Relaxed structures from a DFT study of Sb on Si's site at the 90° Shockley partial in Si (Fd-3m)

They can include metastable forms and reference structures, such as a clean host or a free molecule. Learned potentials proposed many of the starting structures, and made any amorphous part.

The defect in the dipole's cell (SbSi575, charge +1), relaxed in r2SCAN:
576
Lattice="18.8433 -18.9121 -0.0004 21.0148 18.9121 -0.0003 0 0 15.3992" pbc="T T T"
Si 23.084 -12.992 0.045
Si 18.675 -12.2 0.042
Si 25.257 -12.159 0.035
Si 11.941 -9.827 0.036
Si 14.18 -9.036 0.002
Si 9.706 -5.784 0.049
Si 26.254 9.068 0.001
Si 28.494 9.863 0.036
Si 15.171 12.167 0.035
Si 21.753 12.215 0.042
Si 17.343 13.001 0.044
Si 21.01 -16.151 0.107
Si 16.566 -15.346 0.098
Si 16.461 -12.986 0.052
Si 7.475 -6.649 0.055
Si 9.695 -3.368 0.07
Si 31.779 -2.888 0.125
Si 5.067 -2.746 0.113
Si 35.373 2.758 0.114
Si 8.647 2.897 0.128
Si 30.942 3.461 0.087
Si 4.342 3.569 0.104
Si 30.744 5.853 0.053
Si 32.979 6.692 0.056
Si 23.967 13.003 0.051
Si 17.245 15.353 0.103
Si 23.87 15.362 0.097
Si 19.421 16.163 0.106
Si 37.95 -0.392 0.198
Si 2.482 0.405 0.199
Si 4.739 -0.39 0.265
Si 35.693 0.402 0.264
Si 31.339 -0.607 0.535
Si 9.089 0.619 0.534
Si 29.076 -0.654 1.443
Si 11.359 0.628 1.422
Si 15.741 -0.395 1.686
Si 22.403 -0.388 1.748
Si 18.003 0.396 1.748
Si 24.668 0.397 1.694
Si 26.369 -5.931 1.839
Si 26.43 -3.593 1.801
Si 13.148 -3.47 1.823
Si 19.896 -3.541 1.822
Si 28.652 -2.93 1.792
Si 15.448 -2.74 1.815
Si 22.132 -2.738 1.812
Si 18.28 2.745 1.81
Si 24.925 2.748 1.829
Si 11.775 2.91 1.782
Si 13.989 3.596 1.798
Si 20.514 3.554 1.823
Si 14.052 5.933 1.839
Si 15.299 -9.831 1.932
Si 21.947 -9.845 1.916
Si 28.521 -9.8 1.861
Si 17.531 -9.051 1.918
Si 24.143 -9.04 1.905
Si 30.74 -6.792 1.857
Si 17.56 -6.689 1.874
Si 24.162 -6.697 1.862
Si 19.792 -5.9 1.864
Si 13.086 -5.85 1.88
Si 20.625 5.913 1.864
Si 27.33 5.916 1.896
Si 16.257 6.704 1.862
Si 22.856 6.708 1.876
Si 9.686 6.797 1.857
Si 16.281 9.047 1.904
Si 22.895 9.07 1.918
Si 11.905 9.804 1.861
Si 18.476 9.855 1.916
Si 25.126 9.854 1.932
Si 17.702 -16.141 2.032
Si 19.897 -15.347 2.024
Si 13.104 -13.005 1.992
Si 19.789 -12.992 1.974
Si 15.33 -12.201 1.973
Si 21.986 -12.198 1.964
Si 10.819 -9.017 1.964
Si 10.828 -6.613 1.963
Si 32.917 -5.983 1.964
Si 6.318 -5.882 1.985
Si 32.86 -3.651 2.039
Si 6.245 -3.51 2.024
Si 34.991 -2.762 2.038
Si 8.465 -2.647 2.031
Si 5.439 2.769 2.039
Si 34.222 3.537 2.038
Si 27.184 3.554 1.979
Si 7.567 3.66 2.041
Si 7.508 5.992 1.967
Si 29.604 6.642 1.975
Si 29.612 9.047 1.964
Si 18.441 12.209 1.963
Si 25.105 12.225 1.97
Si 20.638 13.005 1.973
Si 20.535 15.361 2.023
Si 22.732 16.154 2.03
Si 1.412 -0.398 2.118
Si 39.019 0.411 2.118
Si 32.016 2.658 2.079
Si 34.632 -0.415 2.214
Si 5.806 0.423 2.214
Si 8.085 -0.31 2.394
Si 32.353 0.311 2.395
Si 12.373 -0.303 3.417
Si 28.036 0.309 3.415
Si 25.746 -0.402 3.592
Si 14.666 0.406 3.586
Si 29.657 -3.763 3.742
Si 16.549 -3.538 3.747
Si 23.199 -3.532 3.74
Si 18.81 -2.751 3.744
Si 25.422 -2.746 3.716
Si 12.024 -2.644 3.74
Si 19.077 -0.4 3.679
Si 21.331 0.409 3.681
Si 14.995 2.749 3.715
Si 21.59 2.761 3.749
Si 17.216 3.54 3.739
Si 10.773 3.757 3.732
Si 18.641 -9.839 3.848
Si 25.226 -9.826 3.834
Si 27.422 -9.053 3.788
Si 20.855 -9.048 3.836
Si 14.198 -6.663 3.809
Si 20.884 -6.69 3.793
Si 27.425 -6.734 3.769
Si 29.647 -6.066 3.773
Si 16.453 -5.9 3.794
Si 23.098 -5.888 3.782
Si 28.407 2.646 3.78
Si 23.845 3.556 3.764
Si 17.321 5.897 3.781
Si 23.963 5.92 3.796
Si 10.779 6.062 3.77
Si 12.998 6.738 3.768
Si 19.534 6.703 3.793
Si 26.213 6.702 3.828
Si 13.002 9.058 3.788
Si 19.569 9.061 3.836
Si 15.198 9.835 3.833
Si 21.783 9.856 3.848
Si 16.463 -12.985 3.904
Si 23.084 -12.992 3.895
Si 18.677 -12.199 3.893
Si 25.257 -12.159 3.885
Si 11.933 -9.841 3.888
Si 14.173 -9.043 3.853
Si 7.475 -6.648 3.906
Si 9.706 -5.782 3.9
Si 9.695 -3.367 3.92
Si 30.737 3.393 3.931
Si 30.726 5.807 3.908
Si 32.957 6.672 3.909
Si 26.251 9.078 3.858
Si 28.494 9.866 3.889
Si 15.17 12.169 3.884
Si 21.753 12.215 3.892
Si 17.342 13.002 3.894
Si 23.968 13.003 3.901
Si 23.87 15.362 3.947
Si 21.01 -16.151 3.957
Si 16.572 -15.344 3.953
Si 31.779 -2.89 3.977
Si 5.067 -2.746 3.962
Si 37.951 -0.392 4.049
Si 2.482 0.405 4.049
Si 35.381 2.76 3.975
Si 8.647 2.897 3.978
Si 4.342 3.568 3.954
Si 17.245 15.354 3.954
Si 19.42 16.163 3.956
Si 4.739 -0.39 4.115
Si 35.694 0.403 4.116
Si 31.337 -0.611 4.384
Si 9.089 0.619 4.384
Si 29.064 -0.622 5.266
Si 11.359 0.628 5.272
Si 15.74 -0.395 5.536
Si 24.67 0.405 5.538
Si 26.432 -3.589 5.648
Si 28.647 -2.904 5.631
Si 22.408 -0.387 5.598
Si 18.002 0.396 5.598
Si 11.774 2.91 5.631
Si 13.988 3.595 5.647
Si 28.521 -9.8 5.711
Si 30.741 -6.795 5.708
Si 17.559 -6.69 5.724
Si 24.164 -6.695 5.711
Si 13.085 -5.851 5.729
Si 19.792 -5.9 5.713
Si 26.37 -5.928 5.688
Si 13.147 -3.471 5.673
Si 19.898 -3.541 5.672
Si 15.447 -2.74 5.665
Si 22.134 -2.736 5.66
Si 18.276 2.745 5.662
Si 24.966 2.75 5.668
Si 27.267 3.487 5.691
Si 20.509 3.554 5.676
Si 14.052 5.933 5.688
Si 20.625 5.913 5.714
Si 27.339 5.87 5.733
Si 16.257 6.704 5.711
Si 22.857 6.707 5.727
Si 9.686 6.796 5.707
Si 11.905 9.802 5.712
Si 13.097 -13.013 5.838
Si 19.79 -12.992 5.824
Si 15.324 -12.205 5.822
Si 21.987 -12.197 5.814
Si 15.297 -9.835 5.782
Si 21.948 -9.843 5.766
Si 17.529 -9.052 5.768
Si 10.816 -9.02 5.813
Si 24.144 -9.038 5.754
Si 10.827 -6.615 5.813
Si 32.918 -5.984 5.815
Si 6.317 -5.881 5.836
Si 7.508 5.991 5.816
Si 29.597 6.637 5.817
Si 16.281 9.048 5.753
Si 29.611 9.041 5.813
Si 22.895 9.07 5.768
Si 18.476 9.856 5.765
Si 25.124 9.86 5.786
Si 18.441 12.21 5.813
Si 25.104 12.228 5.823
Si 20.638 13.006 5.823
Si 17.704 -16.14 5.884
Si 19.899 -15.347 5.875
Si 32.861 -3.652 5.889
Si 6.245 -3.51 5.874
Si 34.989 -2.759 5.888
Si 8.465 -2.646 5.881
Si 31.966 2.659 5.889
Si 5.44 2.769 5.889
Si 34.188 3.528 5.876
Si 7.568 3.66 5.89
Si 20.535 15.361 5.873
Si 22.731 16.155 5.88
Si 1.413 -0.398 5.968
Si 39.02 0.412 5.968
Si 34.624 -0.412 6.063
Si 5.806 0.423 6.064
Si 8.086 -0.309 6.244
Si 32.343 0.32 6.242
Si 12.372 -0.304 7.266
Si 28.045 0.312 7.26
Si 25.751 -0.398 7.434
Si 14.665 0.406 7.436
Si 19.077 -0.4 7.528
Si 21.332 0.41 7.527
Si 27.423 -9.052 7.638
Si 20.884 -6.69 7.643
Si 27.426 -6.732 7.617
Si 29.645 -6.056 7.618
Si 16.452 -5.901 7.643
Si 23.099 -5.887 7.631
Si 29.653 -3.751 7.58
Si 16.549 -3.538 7.596
Si 23.201 -3.531 7.588
Si 18.811 -2.75 7.592
Si 25.423 -2.742 7.563
Si 12.024 -2.645 7.59
Si 14.992 2.749 7.565
Si 28.402 2.653 7.59
Si 21.601 2.761 7.592
Si 17.211 3.541 7.588
Si 23.862 3.552 7.596
Si 10.773 3.757 7.582
Si 17.32 5.897 7.631
Si 23.967 5.915 7.643
Si 10.78 6.061 7.62
Si 12.999 6.736 7.618
Si 19.533 6.703 7.643
Si 13.004 9.055 7.638
Si 23.085 -12.991 7.745
Si 18.675 -12.2 7.742
Si 25.257 -12.159 7.735
Si 11.932 -9.844 7.736
Si 18.64 -9.84 7.698
Si 25.226 -9.825 7.684
Si 14.171 -9.045 7.702
Si 20.855 -9.048 7.686
Si 14.198 -6.665 7.658
Si 9.705 -5.784 7.749
Si 26.221 6.684 7.659
Si 19.568 9.061 7.686
Si 26.254 9.065 7.701
Si 15.199 9.833 7.683
Si 21.782 9.857 7.697
Si 28.493 9.864 7.736
Si 15.171 12.167 7.733
Si 21.752 12.216 7.741
Si 17.343 13.002 7.744
Si 21.013 -16.151 7.807
Si 16.56 -15.346 7.798
Si 16.46 -12.987 7.752
Si 7.475 -6.65 7.755
Si 9.695 -3.368 7.769
Si 31.779 -2.89 7.825
Si 5.067 -2.745 7.812
Si 35.364 2.759 7.813
Si 8.647 2.897 7.828
Si 30.731 3.385 7.773
Si 4.345 3.569 7.804
Si 30.722 5.8 7.75
Si 32.953 6.669 7.755
Si 23.966 13.006 7.752
Si 17.245 15.354 7.802
Si 23.87 15.364 7.797
Si 19.42 16.163 7.806
Si 37.948 -0.392 7.898
Si 2.483 0.405 7.899
Si 4.74 -0.39 7.965
Si 35.691 0.403 7.963
Si 31.337 -0.611 8.23
Si 9.089 0.619 8.234
Si 29.064 -0.624 9.11
Si 11.359 0.628 9.122
Si 15.74 -0.396 9.385
Si 22.408 -0.387 9.444
Si 18.001 0.396 9.445
Si 24.669 0.404 9.379
Si 26.37 -5.928 9.537
Si 26.432 -3.59 9.495
Si 13.147 -3.471 9.522
Si 19.897 -3.541 9.52
Si 28.647 -2.905 9.479
Si 15.447 -2.741 9.514
Si 22.133 -2.736 9.508
Si 18.276 2.745 9.508
Si 24.966 2.749 9.51
Si 11.774 2.91 9.482
Si 27.266 3.488 9.504
Si 13.988 3.595 9.499
Si 20.509 3.554 9.516
Si 14.052 5.933 9.539
Si 15.296 -9.835 9.63
Si 21.948 -9.844 9.615
Si 28.521 -9.8 9.56
Si 17.528 -9.053 9.617
Si 24.144 -9.039 9.603
Si 30.741 -6.795 9.551
Si 17.559 -6.69 9.573
Si 24.164 -6.695 9.56
Si 13.085 -5.852 9.579
Si 19.792 -5.9 9.562
Si 20.625 5.913 9.562
Si 27.339 5.87 9.576
Si 16.257 6.704 9.561
Si 22.857 6.707 9.57
Si 9.687 6.796 9.556
Si 16.281 9.048 9.604
Si 22.895 9.07 9.616
Si 11.905 9.802 9.559
Si 18.475 9.856 9.616
Si 25.125 9.858 9.627
Si 17.703 -16.141 9.727
Si 19.899 -15.347 9.722
Si 13.097 -13.013 9.684
Si 19.79 -12.992 9.672
Si 15.323 -12.206 9.67
Si 21.987 -12.197 9.663
Si 10.816 -9.02 9.661
Si 10.827 -6.616 9.662
Si 32.919 -5.986 9.663
Si 6.317 -5.882 9.685
Si 32.862 -3.656 9.735
Si 6.245 -3.51 9.724
Si 34.989 -2.76 9.737
Si 8.466 -2.646 9.731
Si 31.965 2.658 9.731
Si 5.44 2.769 9.739
Si 34.187 3.527 9.724
Si 7.568 3.66 9.741
Si 7.508 5.991 9.666
Si 29.597 6.636 9.659
Si 29.611 9.041 9.66
Si 18.441 12.21 9.663
Si 25.104 12.227 9.669
Si 20.638 13.006 9.673
Si 20.535 15.361 9.723
Si 22.731 16.155 9.73
Si 1.412 -0.398 9.818
Si 39.018 0.412 9.817
Si 34.625 -0.413 9.911
Si 5.806 0.423 9.914
Si 8.086 -0.31 10.094
Si 32.345 0.32 10.086
Si 12.372 -0.303 11.116
Si 28.037 0.306 11.1
Si 25.744 -0.403 11.277
Si 14.666 0.406 11.286
Si 29.658 -3.763 11.421
Si 16.549 -3.538 11.445
Si 23.197 -3.533 11.436
Si 18.81 -2.751 11.441
Si 25.42 -2.746 11.41
Si 12.024 -2.644 11.439
Si 19.075 -0.4 11.376
Si 21.329 0.409 11.373
Si 28.408 2.648 11.4
Si 14.995 2.749 11.415
Si 21.589 2.761 11.436
Si 17.216 3.541 11.438
Si 23.843 3.556 11.426
Si 10.773 3.757 11.433
Si 18.64 -9.84 11.547
Si 25.226 -9.827 11.533
Si 27.423 -9.054 11.487
Si 20.855 -9.048 11.535
Si 14.198 -6.664 11.508
Si 20.883 -6.69 11.492
Si 27.425 -6.734 11.465
Si 29.647 -6.066 11.465
Si 16.452 -5.9 11.492
Si 23.098 -5.889 11.48
Si 17.321 5.897 11.481
Si 23.963 5.919 11.49
Si 10.779 6.062 11.47
Si 12.998 6.738 11.468
Si 19.535 6.703 11.492
Si 26.214 6.698 11.493
Si 13.002 9.058 11.487
Si 19.569 9.061 11.535
Si 26.251 9.075 11.546
Si 15.198 9.834 11.534
Si 21.783 9.856 11.546
Si 16.57 -15.345 11.643
Si 16.462 -12.986 11.6
Si 23.084 -12.992 11.594
Si 18.676 -12.199 11.591
Si 25.257 -12.16 11.585
Si 11.933 -9.843 11.584
Si 14.172 -9.044 11.551
Si 7.475 -6.649 11.604
Si 9.706 -5.783 11.598
Si 9.695 -3.368 11.619
Si 30.735 3.392 11.617
Si 30.725 5.805 11.593
Si 32.957 6.671 11.603
Si 28.494 9.865 11.583
Si 15.17 12.167 11.584
Si 21.753 12.215 11.591
Si 17.342 13.002 11.594
Si 23.967 13.003 11.601
Si 23.87 15.362 11.647
Si 21.01 -16.151 11.656
Si 31.783 -2.899 11.674
Si 5.067 -2.746 11.662
Si 37.949 -0.392 11.748
Si 2.482 0.405 11.749
Si 35.379 2.759 11.652
Si 8.647 2.897 11.678
Si 4.342 3.568 11.653
Si 17.244 15.354 11.652
Si 19.42 16.163 11.656
Si 4.739 -0.39 11.815
Si 35.692 0.402 11.812
Si 31.351 -0.62 12.075
Si 9.09 0.619 12.084
Si 29.073 -0.665 12.92
Si 11.359 0.628 12.972
Si 15.741 -0.395 13.235
Si 24.661 0.397 13.221
Si 27.181 3.542 13.223
Si 26.423 -3.598 13.342
Si 28.644 -2.936 13.322
Si 22.4 -0.389 13.293
Si 18.003 0.396 13.296
Si 24.92 2.746 13.349
Si 11.775 2.91 13.331
Si 13.989 3.596 13.348
Si 28.521 -9.8 13.41
Si 30.741 -6.792 13.405
Si 17.559 -6.689 13.422
Si 24.161 -6.699 13.41
Si 13.086 -5.851 13.428
Si 19.792 -5.901 13.412
Si 26.368 -5.935 13.386
Si 13.148 -3.471 13.372
Si 19.895 -3.542 13.37
Si 15.448 -2.74 13.364
Si 22.131 -2.739 13.357
Si 18.28 2.745 13.36
Si 20.515 3.554 13.37
Si 14.052 5.934 13.388
Si 20.625 5.912 13.412
Si 27.331 5.904 13.417
Si 16.257 6.704 13.411
Si 22.856 6.708 13.421
Si 9.686 6.797 13.407
Si 11.905 9.804 13.411
Si 13.102 -13.008 13.532
Si 19.789 -12.992 13.523
Si 15.328 -12.203 13.519
Si 21.986 -12.199 13.513
Si 15.298 -9.833 13.48
Si 21.947 -9.845 13.465
Si 17.53 -9.052 13.467
Si 10.818 -9.018 13.51
Si 24.143 -9.041 13.453
Si 10.828 -6.614 13.511
Si 32.918 -5.986 13.515
Si 6.318 -5.882 13.535
Si 7.508 5.992 13.516
Si 29.603 6.638 13.504
Si 16.281 9.047 13.454
Si 29.611 9.044 13.511
Si 22.895 9.07 13.466
Si 18.476 9.855 13.465
Si 25.126 9.854 13.479
Si 18.441 12.209 13.512
Si 25.105 12.225 13.52
Si 20.638 13.005 13.522
Si 17.701 -16.141 13.579
Si 19.897 -15.347 13.573
Si 32.862 -3.654 13.589
Si 6.245 -3.51 13.574
Si 34.99 -2.76 13.588
Si 8.465 -2.647 13.581
Si 32.008 2.654 13.55
Si 5.439 2.769 13.589
Si 34.217 3.532 13.565
Si 7.568 3.66 13.59
Si 20.535 15.361 13.572
Si 22.732 16.154 13.579
Si 1.412 -0.398 13.667
Si 39.019 0.411 13.666
Si 34.627 -0.413 13.762
Si 5.806 0.423 13.763
Si 8.085 -0.31 13.943
Si 32.344 0.316 13.94
Si 28.021 0.103 14.937
Si 12.373 -0.303 14.966
Si 25.699 -0.431 15.13
Si 14.666 0.406 15.136
Si 19.078 -0.399 15.228
Si 21.333 0.409 15.227
Si 27.423 -9.052 15.337
Si 20.879 -6.694 15.342
Si 27.425 -6.732 15.317
Si 29.646 -6.06 15.318
Si 16.456 -5.897 15.343
Si 23.093 -5.897 15.331
Si 29.655 -3.755 15.282
Si 16.551 -3.536 15.296
Si 23.185 -3.544 15.288
Si 25.407 -2.771 15.263
Si 18.812 -2.75 15.292
Si 12.024 -2.645 15.289
Sb 28.425 2.647 15.296
Si 14.995 2.749 15.264
Si 21.598 2.76 15.293
Si 17.216 3.541 15.288
Si 23.857 3.56 15.296
Si 10.773 3.757 15.282
Si 17.321 5.897 15.331
Si 23.96 5.921 15.343
Si 10.779 6.062 15.319
Si 12.998 6.738 15.318
Si 19.535 6.702 15.342
Si 13.002 9.057 15.338
Si 18.639 -9.841 15.397
Si 25.226 -9.826 15.383
Si 20.853 -9.051 15.385
Si 14.201 -6.658 15.358
Si 26.213 6.686 15.358
Si 19.569 9.061 15.385
Si 15.198 9.834 15.384
Si 21.783 9.855 15.397
